Relaxed structures from a DFT study of SnCl4 adsorbed on Si(100)-(2×1), with one OH and one H on each dimer, and every OH on the same side of the row

They can include metastable forms and reference structures, such as a clean host or a free molecule. Learned potentials proposed many of the starting structures, and made any amorphous part.

A slab (Cl4H24O4Si56Sn), relaxed in r2SCAN+rVV10 with the first 32 atoms held:
89
Lattice="10.8715 0 0 0 10.8715 0 0 0 32" pbc="T T F"
H 0.806 0.806 5.006
H 6.239 0.804 5
H 1.912 1.912 5.006
H 7.35 1.914 5
H 3.524 3.524 5.006
H 8.957 3.522 5
H 4.63 4.63 5.006
H 10.068 4.632 5
H 0.804 6.239 5
H 6.242 6.242 5.006
H 7.348 7.348 5.006
H 1.914 7.35 5
H 3.522 8.957 5
H 8.959 8.959 5.006
H 4.632 10.068 5
H 10.066 10.066 5.006
Si 0 0 5.928
Si 5.436 0 5.928
Si 2.718 2.718 5.928
Si 8.154 2.718 5.928
Si 0 5.436 5.928
Si 5.436 5.436 5.928
Si 2.718 8.154 5.928
Si 8.154 8.154 5.928
Si 4.077 1.359 7.287
Si 9.513 1.359 7.287
Si 1.359 4.077 7.287
Si 6.795 4.077 7.287
Si 4.077 6.795 7.287
Si 9.513 6.795 7.287
Si 1.359 9.513 7.287
Si 6.795 9.513 7.287
Si 8.13 0.019 8.643
Si 5.45 2.687 8.643
Si 10.853 2.745 8.646
Si 8.188 5.419 8.642
Si 2.692 5.455 8.644
Si 0.014 8.123 8.646
Si 5.415 8.18 8.642
Si 2.742 10.862 8.645
Si 1.369 1.378 9.931
Si 4.055 4.056 9.921
Si 6.813 6.809 9.913
Si 9.498 9.498 9.925
Si 6.791 1.353 10.077
Si 9.531 4.092 10.085
Si 1.345 6.778 10.082
Si 4.081 9.523 10.074
Si 5.475 5.394 11.176
Si 0.025 10.844 11.203
Si 2.697 2.737 11.304
Si 8.144 8.156 11.285
Si 8.167 2.719 11.444
Si 2.708 8.153 11.44
Si 0.011 5.432 11.532
Si 5.437 10.869 11.493
Si 9.593 1.268 12.64
Si 4.168 6.7 12.593
Si 4.013 1.428 12.745
Si 6.748 4.14 12.698
Si 1.296 9.571 12.712
Si 9.45 6.878 12.768
Si 6.844 9.451 12.792
Si 1.405 4.004 12.863
Si 2.23 0.472 13.941
Si 4.983 3.211 13.938
Si 3.311 4.951 13.905
Si 7.646 5.928 13.94
Si 5.89 7.587 13.909
Si 10.365 8.7 13.948
Si 8.664 10.417 13.944
Si 0.458 2.112 13.976
H 2.581 0.07 15.337
H 5.391 2.883 15.333
H 7.946 5.548 15.351
O 5.138 7.748 15.404
H 10.742 8.412 15.36
O 8.255 0.058 15.464
O 10.642 2.215 15.488
O 3.117 5.648 15.472
H 3.731 6.397 15.642
H 8.845 0.735 15.823
Cl 0.078 5.579 15.956
H 5.632 8.111 16.145
H 0.378 2.399 16.216
Cl 2.685 2.944 16.867
Sn 1.915 5.123 17.312
Cl 3.273 6.784 18.214
Cl 0.752 4.592 19.27

A slab (Cl4H24O4Si56Sn), relaxed in r2SCAN+rVV10 with the first 32 atoms held:
89
Lattice="10.8715 0 0 0 10.8715 0 0 0 32" pbc="T T F"
H 0.806 0.806 5.006
H 6.239 0.804 5
H 1.912 1.912 5.006
H 7.35 1.914 5
H 3.524 3.524 5.006
H 8.957 3.522 5
H 4.63 4.63 5.006
H 10.068 4.632 5
H 0.804 6.239 5
H 6.242 6.242 5.006
H 7.348 7.348 5.006
H 1.914 7.35 5
H 3.522 8.957 5
H 8.959 8.959 5.006
H 4.632 10.068 5
H 10.066 10.066 5.006
Si 0 0 5.928
Si 5.436 0 5.928
Si 2.718 2.718 5.928
Si 8.154 2.718 5.928
Si 0 5.436 5.928
Si 5.436 5.436 5.928
Si 2.718 8.154 5.928
Si 8.154 8.154 5.928
Si 4.077 1.359 7.287
Si 9.513 1.359 7.287
Si 1.359 4.077 7.287
Si 6.795 4.077 7.287
Si 4.077 6.795 7.287
Si 9.513 6.795 7.287
Si 1.359 9.513 7.287
Si 6.795 9.513 7.287
Si 8.13 0.019 8.643
Si 5.45 2.688 8.643
Si 10.852 2.746 8.646
Si 8.188 5.42 8.642
Si 2.692 5.455 8.644
Si 0.013 8.124 8.646
Si 5.415 8.18 8.642
Si 2.742 10.863 8.645
Si 1.369 1.378 9.931
Si 4.055 4.056 9.92
Si 6.813 6.809 9.913
Si 9.497 9.499 9.925
Si 6.791 1.354 10.077
Si 9.531 4.093 10.086
Si 1.344 6.779 10.082
Si 4.08 9.523 10.074
Si 5.475 5.394 11.175
Si 0.024 10.845 11.202
Si 2.697 2.738 11.303
Si 8.143 8.157 11.286
Si 8.167 2.72 11.444
Si 2.707 8.154 11.439
Si 0.01 5.433 11.533
Si 5.437 10.87 11.493
Si 9.593 1.27 12.639
Si 4.167 6.7 12.591
Si 4.013 1.429 12.744
Si 6.747 4.14 12.699
Si 1.296 9.571 12.712
Si 9.449 6.879 12.769
Si 6.843 9.452 12.792
Si 1.405 4.004 12.861
Si 2.23 0.472 13.94
Si 4.981 3.212 13.939
Si 3.311 4.952 13.903
Si 7.642 5.93 13.94
Si 5.887 7.588 13.908
Si 10.363 8.703 13.948
Si 8.663 10.419 13.944
Si 0.46 2.112 13.975
H 2.58 0.073 15.336
H 5.386 2.885 15.334
H 7.939 5.551 15.353
O 5.131 7.747 15.402
H 10.742 8.417 15.36
O 8.256 0.062 15.464
O 10.648 2.213 15.49
O 3.115 5.651 15.47
H 3.728 6.401 15.639
H 8.848 0.737 15.823
Cl 0.068 5.575 15.898
H 5.624 8.103 16.148
H 0.389 2.395 16.215
Cl 2.674 2.965 16.884
Sn 1.882 5.144 17.292
Cl 3.195 6.841 18.192
Cl 0.684 4.627 19.233

A slab (Cl4H24O4Si56Sn), relaxed in r2SCAN+rVV10 with the first 32 atoms held:
89
Lattice="10.8715 0 0 0 10.8715 0 0 0 32" pbc="T T F"
H 0.806 0.806 5.006
H 6.239 0.804 5
H 1.912 1.912 5.006
H 7.35 1.914 5
H 3.524 3.524 5.006
H 8.957 3.522 5
H 4.63 4.63 5.006
H 10.068 4.632 5
H 0.804 6.239 5
H 6.242 6.242 5.006
H 7.348 7.348 5.006
H 1.914 7.35 5
H 3.522 8.957 5
H 8.959 8.959 5.006
H 4.632 10.068 5
H 10.066 10.066 5.006
Si 0 0 5.928
Si 5.436 0 5.928
Si 2.718 2.718 5.928
Si 8.154 2.718 5.928
Si 0 5.436 5.928
Si 5.436 5.436 5.928
Si 2.718 8.154 5.928
Si 8.154 8.154 5.928
Si 4.077 1.359 7.287
Si 9.513 1.359 7.287
Si 1.359 4.077 7.287
Si 6.795 4.077 7.287
Si 4.077 6.795 7.287
Si 9.513 6.795 7.287
Si 1.359 9.513 7.287
Si 6.795 9.513 7.287
Si 8.13 0.022 8.643
Si 5.452 2.691 8.643
Si 10.851 2.742 8.645
Si 8.181 5.419 8.643
Si 2.693 5.457 8.643
Si 0.017 8.127 8.644
Si 5.415 8.179 8.643
Si 2.744 10.856 8.644
Si 1.368 1.368 9.925
Si 4.066 4.068 9.921
Si 6.802 6.805 9.92
Si 9.501 9.503 9.923
Si 6.791 1.355 10.079
Si 9.52 4.083 10.08
Si 1.353 6.788 10.079
Si 4.083 9.521 10.079
Si 5.459 5.411 11.208
Si 0.021 10.846 11.214
Si 2.711 2.726 11.273
Si 8.146 8.156 11.272
Si 8.157 2.718 11.459
Si 0.005 5.43 11.498
Si 2.724 8.148 11.455
Si 5.444 10.869 11.494
Si 9.588 1.266 12.662
Si 4.025 1.439 12.738
Si 6.736 4.143 12.717
Si 4.157 6.702 12.657
Si 9.446 6.864 12.741
Si 1.298 9.563 12.715
Si 1.419 4.008 12.789
Si 6.855 9.444 12.784
Si 2.217 0.499 13.904
Si 0.463 2.167 13.944
Si 4.944 3.241 13.944
Si 7.648 5.935 13.943
Si 5.898 7.611 13.944
Si 10.378 8.658 13.946
Si 3.238 4.964 13.954
Si 8.681 10.387 13.951
H 2.579 0.108 15.303
H 5.349 2.896 15.337
H 8.001 5.557 15.345
H 10.755 8.299 15.346
O 8.273 0.005 15.487
O 10.701 2.394 15.471
O 2.821 5.475 15.479
O 5.255 7.867 15.461
H 8.835 0.702 15.846
H 3.38 6.177 15.835
H 5.63 8.572 15.999
H 0.451 2.679 16.15
Cl 5.41 0.114 16.739
Cl 2.717 2.7 17.199
Sn 3.502 0.647 17.917
Cl 1.897 9.877 17.881
Cl 4.133 0.929 20.11

A slab (Cl4H24O4Si56Sn), relaxed in r2SCAN+rVV10 with the first 32 atoms held:
89
Lattice="10.8715 0 0 0 10.8715 0 0 0 32" pbc="T T F"
H 0.806 0.806 5.006
H 6.239 0.804 5
H 1.912 1.912 5.006
H 7.35 1.914 5
H 3.524 3.524 5.006
H 8.957 3.522 5
H 4.63 4.63 5.006
H 10.068 4.632 5
H 0.804 6.239 5
H 6.242 6.242 5.006
H 7.348 7.348 5.006
H 1.914 7.35 5
H 3.522 8.957 5
H 8.959 8.959 5.006
H 4.632 10.068 5
H 10.066 10.066 5.006
Si 0 0 5.928
Si 5.436 0 5.928
Si 2.718 2.718 5.928
Si 8.154 2.718 5.928
Si 0 5.436 5.928
Si 5.436 5.436 5.928
Si 2.718 8.154 5.928
Si 8.154 8.154 5.928
Si 4.077 1.359 7.287
Si 9.513 1.359 7.287
Si 1.359 4.077 7.287
Si 6.795 4.077 7.287
Si 4.077 6.795 7.287
Si 9.513 6.795 7.287
Si 1.359 9.513 7.287
Si 6.795 9.513 7.287
Si 2.732 0.004 8.633
Si 8.126 0.026 8.648
Si 0.001 2.733 8.646
Si 8.166 5.42 8.639
Si 0.022 8.126 8.638
Si 5.425 8.151 8.642
Si 5.45 2.699 8.651
Si 2.692 5.46 8.652
Si 4.063 4.074 9.944
Si 9.51 9.501 9.908
Si 1.392 1.384 9.967
Si 9.527 4.087 10.037
Si 6.777 6.758 9.963
Si 4.075 9.521 10.011
Si 6.786 1.369 10.087
Si 1.352 6.795 10.088
Si 8.161 8.132 11.235
Si 0.019 10.85 11.213
Si 2.748 2.752 11.345
Si 5.408 5.383 11.313
Si 8.185 2.752 11.434
Si 2.718 8.212 11.421
Si 5.409 10.836 11.435
Si 10.848 5.427 11.478
Si 9.585 1.274 12.645
Si 4.156 6.83 12.673
Si 9.436 6.864 12.741
Si 6.872 9.444 12.684
Si 1.283 9.581 12.726
Si 4.005 1.355 12.765
Si 1.366 4.008 12.796
Si 6.785 4.139 12.773
H 6.849 1.296 13.672
Si 5.808 2.327 13.926
Si 10.359 8.667 13.934
Si 8.665 10.371 13.901
Si 2.185 0.484 13.984
Si 0.424 2.167 13.98
Si 2.641 5.617 13.951
Si 7.646 5.969 13.987
Si 5.938 7.702 13.965
O 1.694 6.683 14.747
H 2.548 0.082 15.374
Cl 3.915 4.756 15.432
H 8.021 5.611 15.387
H 10.645 8.385 15.367
O 10.624 2.389 15.476
H 1.23 6.342 15.53
O 5.425 8.159 15.466
O 8.198 10.729 15.452
H 8.653 0.591 15.882
Cl 5.79 2.273 16.014
H 10.783 3.219 15.962
H 5.985 8.773 15.95
Cl 0.714 4.818 17.142
Sn 2.614 3.184 17.363
Cl 3.796 4.389 19.023

A slab (Cl4H24O4Si56Sn), relaxed in r2SCAN+rVV10 with the first 32 atoms held:
89
Lattice="10.8715 0 0 0 10.8715 0 0 0 32" pbc="T T F"
H 0.806 0.806 5.006
H 6.239 0.804 5
H 1.912 1.912 5.006
H 7.35 1.914 5
H 3.524 3.524 5.006
H 8.957 3.522 5
H 4.63 4.63 5.006
H 10.068 4.632 5
H 0.804 6.239 5
H 6.242 6.242 5.006
H 7.348 7.348 5.006
H 1.914 7.35 5
H 3.522 8.957 5
H 8.959 8.959 5.006
H 4.632 10.068 5
H 10.066 10.066 5.006
Si 0 0 5.928
Si 5.436 0 5.928
Si 2.718 2.718 5.928
Si 8.154 2.718 5.928
Si 0 5.436 5.928
Si 5.436 5.436 5.928
Si 2.718 8.154 5.928
Si 8.154 8.154 5.928
Si 4.077 1.359 7.287
Si 9.513 1.359 7.287
Si 1.359 4.077 7.287
Si 6.795 4.077 7.287
Si 4.077 6.795 7.287
Si 9.513 6.795 7.287
Si 1.359 9.513 7.287
Si 6.795 9.513 7.287
Si 8.154 0.016 8.643
Si 5.444 2.704 8.639
Si 10.845 2.744 8.65
Si 2.705 5.433 8.643
Si 8.172 5.418 8.643
Si 0.018 8.142 8.637
Si 5.41 8.18 8.648
Si 2.739 10.851 8.647
Si 1.357 1.362 9.929
Si 6.789 6.793 9.925
Si 6.809 1.375 10.031
Si 4.061 4.049 9.964
Si 1.349 6.778 10.031
Si 9.538 9.523 9.953
Si 9.506 4.085 10.084
Si 4.073 9.52 10.087
Si 8.164 8.148 11.237
Si 0.03 0.028 11.294
Si 2.681 2.688 11.309
Si 5.436 5.423 11.251
Si 5.478 0.033 11.432
Si 2.696 8.107 11.429
Si 8.123 2.731 11.461
Si 10.866 5.464 11.461
Si 9.527 1.301 12.714
Si 4.09 1.452 12.736
Si 1.422 4.074 12.735
Si 4.137 6.723 12.71
Si 9.432 6.867 12.74
Si 1.275 9.498 12.719
Si 6.87 9.455 12.691
Si 6.721 4.159 12.754
H 4.09 9.503 13.7
Si 3.032 10.554 13.846
Si 5.916 7.681 13.92
Si 0.13 2.584 14.001
Si 4.936 3.254 13.994
Si 3.215 4.969 13.998
Si 7.621 5.978 13.952
Si 10.345 8.652 13.971
Si 8.631 10.366 13.955
O 1.128 1.55 14.812
H 5.307 2.857 15.384
Cl 9.903 3.587 15.449
H 7.93 5.68 15.377
O 5.386 8.065 15.447
H 10.715 8.289 15.369
O 2.733 5.344 15.523
O 8.053 10.704 15.469
H 1.183 1.631 15.782
H 2.963 6.199 15.911
H 5.942 8.63 16
H 8.593 0.355 16.069
Sn 3.12 10.281 16.418
Cl 2.4 8.181 17.194
Cl 5.206 10.622 17.429
Cl 1.756 0.845 17.73

A slab (H24O4Si56), relaxed in r2SCAN+rVV10 with the first 32 atoms held:
84
Lattice="10.8715 0 0 0 10.8715 0 0 0 28" pbc="T T F"
H 0.806 0.806 5.006
H 6.239 0.804 5
H 1.912 1.912 5.006
H 7.35 1.914 5
H 3.524 3.524 5.006
H 8.957 3.522 5
H 4.63 4.63 5.006
H 10.068 4.632 5
H 0.804 6.239 5
H 6.242 6.242 5.006
H 7.348 7.348 5.006
H 1.914 7.35 5
H 3.522 8.957 5
H 8.959 8.959 5.006
H 4.632 10.068 5
H 10.066 10.066 5.006
Si 0 0 5.928
Si 5.436 0 5.928
Si 2.718 2.718 5.928
Si 8.154 2.718 5.928
Si 0 5.436 5.928
Si 5.436 5.436 5.928
Si 2.718 8.154 5.928
Si 8.154 8.154 5.928
Si 4.077 1.359 7.287
Si 9.513 1.359 7.287
Si 1.359 4.077 7.287
Si 6.795 4.077 7.287
Si 4.077 6.795 7.287
Si 9.513 6.795 7.287
Si 1.359 9.513 7.287
Si 6.795 9.513 7.287
Si 8.139 0.018 8.642
Si 5.433 2.699 8.644
Si 10.848 2.747 8.644
Si 2.699 5.446 8.647
Si 8.178 5.426 8.645
Si 0.017 8.127 8.641
Si 5.417 8.176 8.646
Si 2.752 10.854 8.642
Si 1.379 1.377 9.911
Si 6.804 6.809 9.934
Si 9.513 9.503 9.931
Si 6.78 1.354 10.047
Si 4.049 4.058 9.959
Si 9.518 4.092 10.079
Si 1.355 6.782 10.066
Si 4.085 9.517 10.082
Si 5.463 5.407 11.224
Si 0.064 10.849 11.199
Si 2.67 2.713 11.323
Si 8.149 8.172 11.285
Si 8.127 2.722 11.418
Si 2.728 8.127 11.445
Si 0.004 5.449 11.499
Si 5.465 10.865 11.48
Si 9.556 1.243 12.564
Si 4.059 1.436 12.728
Si 6.74 4.136 12.734
Si 4.164 6.699 12.67
Si 1.295 9.527 12.706
Si 1.407 4.05 12.837
Si 9.445 6.879 12.752
Si 6.868 9.462 12.808
Si 5.912 7.614 13.945
Si 2.489 0.225 13.967
Si 10.815 2.565 14.012
Si 4.949 3.233 13.967
Si 3.254 4.975 13.997
Si 7.659 5.931 13.953
Si 10.36 8.679 13.964
Si 8.689 10.448 13.969
H 1.421 1.284 14.321
H 2.95 10.604 15.294
O 10.196 2.632 15.425
H 5.33 2.85 15.358
H 8.009 5.564 15.356
H 10.765 8.317 15.354
O 8.393 0.223 15.452
O 2.874 5.498 15.515
O 5.273 7.884 15.463
H 8.916 1.03 15.641
H 3.45 6.183 15.874
H 5.831 8.325 16.111
